Relaxed crystal structures

K2TcF6 (P-3m1), relaxed in r2SCAN:
{"group": "P-3m1", "cell": {"a": 5.794, "c": 4.582}, "sites": [["K", "2d", "1/3", "2/3", 0.2932], ["Tc", "1a", 0, 0, 0], ["F", "6i", 0.1625, 0.8375, 0.7696]]}

KAl2F7 (P4/mbm), relaxed in r2SCAN:
{"group": "P4/mbm", "cell": {"a": 5.02, "c": 9.77}, "sites": [["K", "2c", 0, 0.5, 0.5], ["Al", "4e", 0, 0, 0.1842], ["F", "2a", 0, 0, 0], ["F", "4e", 0, 0, 0.3652], ["F", "8k", 0.2994, 0.7994, 0.1827]]}

KV2F6 (P4/mmm), relaxed in r2SCAN:
{"group": "P4/mmm", "cell": {"a": 3.999, "c": 7.977}, "sites": [["K", "1a", 0, 0, 0], ["V", "2h", 0.5, 0.5, 0.2579], ["F", "1c", 0.5, 0.5, 0], ["F", "1d", 0.5, 0.5, 0.5], ["F", "4i", 0, 0.5, 0.2388]]}

K2V4F13 (I4/mmm), relaxed in r2SCAN:
{"group": "I4/mmm", "cell": {"a": 3.987, "c": 31.387}, "sites": [["K", "4e", 0, 0, 0.3741], ["V", "4e", 0, 0, 0.0612], ["V", "4e", 0, 0, 0.1933], ["F", "2a", 0, 0, 0], ["F", "4e", 0, 0, 0.1266], ["F", "4e", 0, 0, 0.2494], ["F", "8g", 0, 0.5, 0.066], ["F", "8g", 0, 0.5, 0.1843]]}

K2(AsF6)F (Cmcm), relaxed in r2SCAN:
{"group": "Cmcm", "cell": {"a": 5.338, "b": 22.648, "c": 5.723}, "sites": [["K", "4c", 0, 0.9197, 0.25], ["K", "4c", 0, 0.5656, 0.25], ["As", "4c", 0, 0.1666, 0.25], ["F", "4c", 0, 0.4549, 0.25], ["F", "4c", 0, 0.0843, 0.25], ["F", "4c", 0, 0.2411, 0.25], ["F", "16h", 0.2286, 0.1606, 0.0362]]}

KAl2F7 (P4/mmm), relaxed in r2SCAN:
{"group": "P4/mmm", "cell": {"a": 3.585, "c": 20.073}, "sites": [["K", "2h", 0.5, 0.5, 0.0804], ["Al", "2g", 0, 0, 0.2309], ["Al", "2g", 0, 0, 0.4103], ["F", "1a", 0, 0, 0], ["F", "2g", 0, 0, 0.1427], ["F", "2g", 0, 0, 0.3207], ["F", "1b", 0, 0, 0.5], ["F", "4i", 0, 0.5, 0.2317], ["F", "4i", 0, 0.5, 0.4104]]}

KV2F6 (P4/mmm), relaxed in PBEsol:
{"group": "P4/mmm", "cell": {"a": 3.974, "c": 7.963}, "sites": [["K", "1a", 0, 0, 0], ["V", "2h", 0.5, 0.5, 0.2583], ["F", "1c", 0.5, 0.5, 0], ["F", "1d", 0.5, 0.5, 0.5], ["F", "4i", 0, 0.5, 0.2386]]}
